Relaxed point defects in MgPd3 (Pm-3m)

Each is one defect in a periodic cell, named by the atoms that it adds and removes. Nearby atoms may have rearranged, and its site needn't be the most stable one. Unless it was free, the lattice is the bulk crystal's, which may come from another functional.

One interstitial H atom (HMg2Pd6), relaxed in r2SCAN with the lattice free:
9
Lattice="-3.959 -3.959 0 0 3.959 -3.959 0 -3.959 -3.959" pbc="T T T"
Pd -3.937 -2.004 -5.955
H -1.944 -2.004 -5.955
Pd -1.944 -0.011 -5.955
Mg -3.923 -3.984 -3.975
Pd -1.944 -2.004 -3.961
Mg -3.923 -0.025 -3.975
Pd -1.944 1.955 -3.989
Pd -3.909 -2.004 -1.996
Pd -1.944 -0.039 -1.996
